Relaxed surfaces of Ta5B2W4 (Pmmn)

Miller indices refer to the conventional cell with roughly a = 3.2 Å, b = 3.2 Å, c = 31.2 Å. A slab's termination, or an adsorbate's site, needn't be the most stable one. Unless it was free, the lattice is the bulk crystal's, which may come from another functional.

A (111) slab (20 B, 50 Ta and 40 W atoms), relaxed in r2SCAN:
110
Lattice="4.5482 0 0 2.2364 31.3552 0 0 0 25.8491" pbc="T T F"
B 3.293 3.134 7.632
Ta 0.996 3.865 7.737
W 3.32 5.488 7.734
Ta 1.077 7.081 7.871
W 3.386 8.691 7.977
Ta 1.124 10.302 8.075
W 3.407 11.911 8.178
B 2.2 1.878 8.313
Ta 1.133 13.494 8.267
B 2.15 30.118 8.313
W 3.408 15.165 8.436
Ta 4.405 30.755 8.362
Ta 4.458 1.236 8.543
W 5.686 16.624 8.523
Ta 3.415 18.312 8.562
W 5.69 19.903 8.662
Ta 3.416 21.536 8.763
W 5.681 23.152 8.861
Ta 3.385 24.807 8.97
W 5.634 26.417 9.041
B 5.625 28.867 9.04
Ta 3.347 28.12 9.241
B 1.034 2.887 9.855
Ta 3.329 3.661 9.926
W 1.066 5.31 9.99
Ta 3.365 6.911 10.106
W 1.109 8.506 10.204
Ta 3.398 10.122 10.312
W 1.129 11.742 10.398
Ta 3.407 13.332 10.507
B 4.467 29.848 10.511
W 1.135 14.99 10.612
Ta 2.197 30.583 10.588
Ta 2.229 1.021 10.737
W 3.412 16.513 10.703
B 4.5 1.752 10.831
Ta 5.689 18.173 10.798
W 3.417 19.768 10.878
Ta 5.691 21.395 10.986
W 3.413 23.022 11.069
Ta 5.681 24.644 11.179
W 3.396 26.254 11.282
Ta 5.658 27.922 11.422
B 3.383 28.715 11.508
B 3.378 2.682 12.091
Ta 1.106 3.468 12.166
W 3.388 5.121 12.282
Ta 1.117 6.725 12.392
W 3.396 8.334 12.489
Ta 1.126 9.959 12.589
W 3.404 11.581 12.685
Ta 1.133 13.169 12.779
B 2.258 29.633 12.766
Ta 4.527 30.378 12.832
W 3.41 14.838 12.88
Ta 4.57 0.812 13.017
W 5.686 16.352 12.969
B 2.29 1.557 13.083
Ta 3.415 18.021 13.07
W 5.692 19.61 13.164
Ta 3.422 21.231 13.26
W 5.701 22.856 13.36
Ta 3.431 24.465 13.457
W 5.709 26.069 13.567
Ta 3.442 27.722 13.683
B 5.718 28.508 13.758
B 1.165 2.475 14.341
Ta 3.438 3.268 14.427
W 1.152 4.937 14.567
Ta 3.416 6.546 14.671
W 1.135 8.168 14.78
Ta 3.406 9.795 14.863
W 1.131 11.422 14.972
B 4.596 29.438 15.018
Ta 3.408 13.017 15.051
W 1.136 14.678 15.146
Ta 2.319 30.17 15.112
W 3.413 16.2 15.237
Ta 2.351 0.607 15.261
B 4.629 1.343 15.338
Ta 5.689 17.858 15.342
W 3.419 19.448 15.451
Ta 5.698 21.068 15.537
W 3.439 22.684 15.645
Ta 5.731 24.279 15.743
W 3.482 25.881 15.859
Ta 5.768 27.529 15.924
B 3.514 28.304 15.994
Ta 1.201 3.071 16.608
B 3.471 2.324 16.809
W 3.462 4.774 16.808
Ta 1.164 6.383 16.879
W 3.415 8.038 16.988
Ta 1.132 9.654 17.086
W 3.406 11.287 17.187
Ta 1.133 12.878 17.287
W 3.411 14.566 17.326
Ta 4.638 29.954 17.306
W 5.688 16.025 17.414
Ta 0.143 0.435 17.487
B 2.398 1.072 17.536
B 2.348 29.313 17.536
Ta 3.415 17.697 17.583
W 5.69 19.279 17.671
Ta 3.424 20.888 17.774
W 5.71 22.499 17.872
Ta 3.471 24.109 17.978
W 5.777 25.702 18.115
Ta 3.553 27.326 18.112
B 5.803 28.056 18.217

A (110) slab (20 B, 50 Ta and 40 W atoms), relaxed in r2SCAN with the first 44 atoms held:
110
Lattice="4.5482 0 0 0 31.2726 0 0 0 25.132" pbc="T T F"
B 1.175 2.688 10.861
Ta 3.449 3.471 10.861
W 1.175 5.138 10.861
Ta 3.449 6.745 10.861
W 1.175 8.365 10.861
Ta 3.449 9.995 10.861
W 1.175 11.614 10.861
Ta 3.449 13.217 10.861
W 1.175 14.879 10.861
W 3.449 16.393 10.861
Ta 1.175 18.055 10.861
W 3.449 19.659 10.861
Ta 1.175 21.278 10.861
W 3.449 22.908 10.861
Ta 1.175 24.527 10.861
W 3.449 26.135 10.861
Ta 1.175 27.802 10.861
B 3.449 28.585 10.861
Ta 2.331 0.9 11.998
B 0.057 1.641 11.998
B 2.331 29.631 11.998
Ta 0.057 30.372 11.998
B 3.487 2.688 13.134
Ta 1.213 3.471 13.134
W 3.487 5.138 13.134
Ta 1.213 6.745 13.134
W 3.487 8.365 13.134
Ta 1.213 9.995 13.134
W 3.487 11.614 13.134
Ta 1.213 13.217 13.134
W 3.487 14.879 13.134
W 1.213 16.393 13.134
Ta 3.487 18.055 13.134
W 1.213 19.659 13.134
Ta 3.487 21.278 13.134
W 1.213 22.908 13.134
Ta 3.487 24.527 13.134
W 1.213 26.135 13.134
Ta 3.487 27.802 13.134
B 1.213 28.585 13.134
Ta 0.094 0.9 14.271
B 2.368 1.641 14.271
B 0.094 29.631 14.271
Ta 2.368 30.372 14.271
B 4.492 1.545 7.532
B 2.218 29.728 7.532
Ta 2.189 0.893 7.552
Ta 4.463 30.38 7.552
B 3.402 2.721 8.408
B 1.128 28.551 8.408
W 3.414 5.164 8.595
Ta 1.156 6.755 8.641
W 3.444 8.395 8.63
Ta 1.173 10.007 8.633
W 3.447 11.632 8.627
Ta 1.172 13.218 8.622
Ta 3.446 18.054 8.622
W 1.172 19.641 8.627
Ta 3.447 21.266 8.633
W 1.17 22.878 8.63
Ta 3.43 24.518 8.641
W 1.14 26.109 8.595
Ta 1.128 3.47 8.65
W 3.446 14.905 8.678
W 1.172 16.368 8.678
Ta 3.402 27.802 8.65
B 2.265 1.639 9.75
B 4.539 29.634 9.75
Ta 4.543 0.895 9.764
Ta 2.268 30.377 9.764
B 1.276 2.673 15.37
Ta 3.54 3.472 15.355
W 1.259 5.13 15.421
Ta 3.513 6.75 15.418
W 1.225 8.359 15.423
Ta 3.488 9.987 15.417
W 1.215 11.615 15.426
Ta 3.488 13.211 15.413
W 1.215 14.874 15.408
W 3.489 16.399 15.408
Ta 1.214 18.062 15.413
W 3.489 19.658 15.426
Ta 1.214 21.286 15.417
W 3.499 22.913 15.423
Ta 1.239 24.522 15.418
W 3.533 26.142 15.421
Ta 1.265 27.801 15.355
B 3.55 28.6 15.37
Ta 2.427 0.942 16.527
Ta 0.153 30.33 16.527
B 0.139 1.579 16.75
B 2.413 29.693 16.75
Ta 1.333 3.505 17.547
Ta 3.607 27.768 17.547
B 3.582 2.761 17.584
Ta 1.257 6.75 17.646
W 3.499 8.375 17.647
Ta 1.215 10.005 17.649
W 3.489 11.628 17.648
W 3.491 14.905 17.59
W 1.217 16.368 17.59
W 1.214 19.644 17.648
Ta 3.49 21.268 17.649
W 1.225 22.897 17.647
Ta 3.531 24.523 17.646
B 1.308 28.511 17.584
W 3.559 5.135 17.669
Ta 1.214 13.219 17.654
Ta 3.488 18.054 17.654
W 1.285 26.138 17.669

A (001) slab (4 B, 10 Ta and 8 W atoms), relaxed in r2SCAN:
22
Lattice="3.1893 0 0 0 3.2426 0 0 0 44.372" pbc="T T F"
Ta 2.392 2.432 7.509
B 0.797 0.811 8.192
B 2.392 0.811 9.226
Ta 0.797 2.432 10.025
W 2.392 0.811 11.69
Ta 0.797 2.432 13.294
W 2.392 0.811 14.919
Ta 0.797 2.432 16.544
W 2.392 0.811 18.165
Ta 0.797 2.432 19.768
W 2.392 0.811 21.429
W 0.797 2.432 22.943
Ta 2.392 0.811 24.604
W 0.797 2.432 26.207
Ta 2.392 0.811 27.828
W 0.797 2.432 29.453
Ta 2.392 0.811 31.078
W 0.797 2.432 32.682
Ta 2.392 0.811 34.347
B 0.797 2.432 35.146
B 2.392 2.432 36.18
Ta 0.797 0.811 36.863

A (1 0 10) slab (20 B, 50 Ta and 40 W atoms), relaxed in r2SCAN:
110
Lattice="3.1893 0 0 0 45.0493 0 0 0 24.9177" pbc="T T F"
B 2.392 19.948 7.481
Ta 2.392 12.87 7.721
W 0.797 15.114 7.678
Ta 2.392 17.432 7.684
Ta 2.392 8.311 7.833
W 0.797 10.602 7.786
Ta 2.392 24.149 7.84
B 2.392 26.566 7.809
Ta 2.392 3.772 7.945
W 0.797 6.034 7.91
B 0.797 19.245 7.88
Ta 0.797 21.644 7.939
W 0.797 1.452 8.099
Ta 0.797 41.996 8.133
W 2.392 44.344 8.103
B 0.797 25.855 8.202
Ta 0.797 37.413 8.244
W 2.392 39.692 8.195
Ta 0.797 28.296 8.326
W 2.392 30.651 8.275
Ta 0.797 32.88 8.297
W 2.392 35.146 8.284
B 2.392 22.334 9.574
W 0.797 17.527 9.829
Ta 2.392 19.887 9.833
Ta 2.392 15.209 9.921
Ta 2.392 10.65 10.029
W 0.797 12.931 9.971
B 2.392 28.882 9.986
Ta 2.392 6.098 10.141
W 0.797 8.366 10.076
Ta 2.392 26.465 10.11
W 2.392 1.592 10.245
W 0.797 3.8 10.225
Ta 0.797 24.018 10.19
B 0.797 21.597 10.316
Ta 0.797 44.323 10.334
Ta 0.797 39.746 10.427
W 2.392 42.036 10.352
W 2.392 32.894 10.543
Ta 0.797 35.165 10.54
W 2.392 37.454 10.481
Ta 0.797 30.578 10.575
B 0.797 28.135 10.69
B 2.392 24.648 11.898
Ta 2.392 22.219 12.032
Ta 2.392 17.589 12.137
W 0.797 19.888 12.093
W 0.797 15.295 12.2
W 0.797 10.705 12.317
Ta 2.392 12.996 12.266
B 2.392 31.173 12.301
Ta 2.392 8.426 12.358
Ta 2.392 28.758 12.387
W 2.392 3.918 12.46
W 0.797 6.121 12.458
Ta 0.797 26.33 12.531
Ta 0.797 1.613 12.56
B 0.797 23.915 12.617
W 2.392 44.383 12.601
W 2.392 39.794 12.718
Ta 0.797 42.093 12.651
W 2.392 35.2 12.825
Ta 0.797 37.499 12.78
Ta 0.797 32.87 12.886
B 0.797 30.441 13.019
B 2.392 26.953 14.228
Ta 2.392 24.51 14.342
W 0.797 17.635 14.437
Ta 2.392 19.923 14.378
W 0.797 22.194 14.374
Ta 2.392 15.342 14.491
Ta 2.392 10.765 14.584
W 0.797 13.052 14.566
B 2.392 33.491 14.602
W 2.392 6.239 14.692
W 0.797 8.447 14.672
Ta 2.392 31.07 14.728
W 2.392 1.673 14.842
Ta 0.797 3.941 14.777
Ta 0.797 28.624 14.808
B 0.797 26.206 14.932
W 2.392 42.158 14.947
Ta 0.797 44.438 14.889
Ta 0.797 39.879 14.997
Ta 0.797 35.201 15.085
W 2.392 37.561 15.089
B 0.797 32.755 15.344
W 0.797 19.942 16.634
Ta 2.392 22.208 16.62
W 0.797 24.437 16.643
Ta 2.392 26.792 16.592
W 0.797 15.396 16.723
Ta 2.392 17.676 16.674
B 2.392 29.233 16.716
W 2.392 8.587 16.818
W 0.797 10.744 16.815
Ta 2.392 13.092 16.785
W 2.392 4.005 17.008
Ta 0.797 6.267 16.972
Ta 2.392 33.444 16.979
B 2.392 35.843 17.038
Ta 0.797 1.728 17.084
B 0.797 28.522 17.109
Ta 0.797 30.939 17.077
W 2.392 44.487 17.131
Ta 0.797 37.656 17.234
W 2.392 39.974 17.24
Ta 0.797 42.218 17.196
B 0.797 35.14 17.437

A (112) slab (20 B, 50 Ta and 40 W atoms), relaxed in r2SCAN with the first 38 atoms held:
110
Lattice="4.5482 0 0 -0.0755 31.6016 0 0 0 25.9114" pbc="T T F"
W 1.099 11.82 11.023
Ta 3.336 28.167 11.103
B 1.062 28.942 11.215
Ta 3.373 13.407 11.254
W 1.099 15.052 11.493
W 3.373 16.55 11.711
B 3.411 2.66 11.989
Ta 1.099 18.195 11.95
Ta 1.137 3.434 12.102
W 3.373 19.781 12.181
W 3.411 5.084 12.341
Ta 1.099 21.384 12.414
B -0.057 29.814 12.491
Ta 1.137 6.675 12.573
W 3.373 22.996 12.648
Ta 2.217 30.547 12.598
W 3.411 8.278 12.806
Ta 0.019 0.727 12.857
Ta 1.099 24.599 12.882
B 2.293 1.461 12.963
Ta 1.137 9.891 13.04
W 3.373 26.19 13.113
W 3.411 11.493 13.273
Ta 1.099 27.84 13.353
Ta 1.137 13.08 13.504
B 3.373 28.614 13.465
W 3.411 14.724 13.743
W 1.137 16.223 13.961
B 1.175 2.333 14.239
Ta 3.411 17.867 14.2
Ta 3.449 3.107 14.352
W 1.137 19.454 14.431
W 1.175 4.757 14.592
Ta 3.411 21.056 14.664
B 2.255 29.487 14.741
Ta 3.449 6.348 14.823
Ta -0.019 30.22 14.848
W 1.137 22.669 14.899
B 3.306 3.359 7.593
Ta 1.006 4.094 7.738
Ta 1.095 19.026 7.666
W 3.33 5.725 7.849
W 3.367 20.572 7.778
Ta 1.09 22.108 7.969
Ta 1.086 7.327 8.106
B 4.382 30.545 8.074
Ta 2.091 31.174 8.149
B 2.198 2.075 8.236
W 3.354 23.714 8.182
W 3.385 8.942 8.339
Ta 4.46 1.4 8.407
Ta 1.06 25.292 8.415
Ta 1.111 10.541 8.574
W 3.305 26.842 8.591
W 3.378 12.139 8.816
B 3.298 29.27 8.787
Ta 1.019 28.508 8.908
Ta 1.098 13.72 9.037
W 3.371 15.372 9.315
W 1.097 16.833 9.509
Ta 3.368 18.488 9.625
B 1.058 2.977 9.777
Ta 3.348 3.759 9.901
W 1.094 20.124 9.946
W 1.083 5.406 10.074
Ta 3.366 21.736 10.171
Ta 3.378 7.008 10.31
B 2.159 30.145 10.254
W 1.087 23.35 10.389
Ta 4.438 30.879 10.369
W 1.114 8.597 10.539
Ta 2.238 1.062 10.589
Ta 3.352 24.944 10.627
B 4.51 1.793 10.714
Ta 3.39 10.209 10.785
W 1.068 26.528 10.842
Ta 2.342 0.399 15.083
W 1.157 7.939 15.067
Ta 3.411 24.268 15.136
B 0.073 1.135 15.199
Ta 3.421 9.546 15.287
W 1.152 25.87 15.377
W 1.143 11.151 15.532
Ta 3.43 27.52 15.55
Ta 3.414 12.735 15.743
B 1.17 28.305 15.676
W 1.14 14.376 15.96
W 3.414 15.92 16.271
Ta 1.139 17.578 16.431
Ta 1.215 2.786 16.539
B 3.485 2.012 16.664
W 3.412 19.158 16.658
W 3.485 4.448 16.852
Ta 1.137 20.743 16.875
Ta 1.191 6.013 17.03
Ta 2.317 29.882 17.044
W 3.412 22.358 17.106
B 0.032 29.204 17.21
Ta 0.14 0.107 17.299
W 3.435 7.63 17.277
Ta 1.156 23.957 17.34
B 2.398 0.741 17.375
Ta 1.149 9.199 17.506
W 3.453 25.554 17.6
W 3.423 10.779 17.734
Ta 1.223 27.184 17.714
Ta 1.143 12.358 17.945
B 3.471 27.918 17.858
W 3.414 13.979 18.085
W 1.143 15.379 18.21
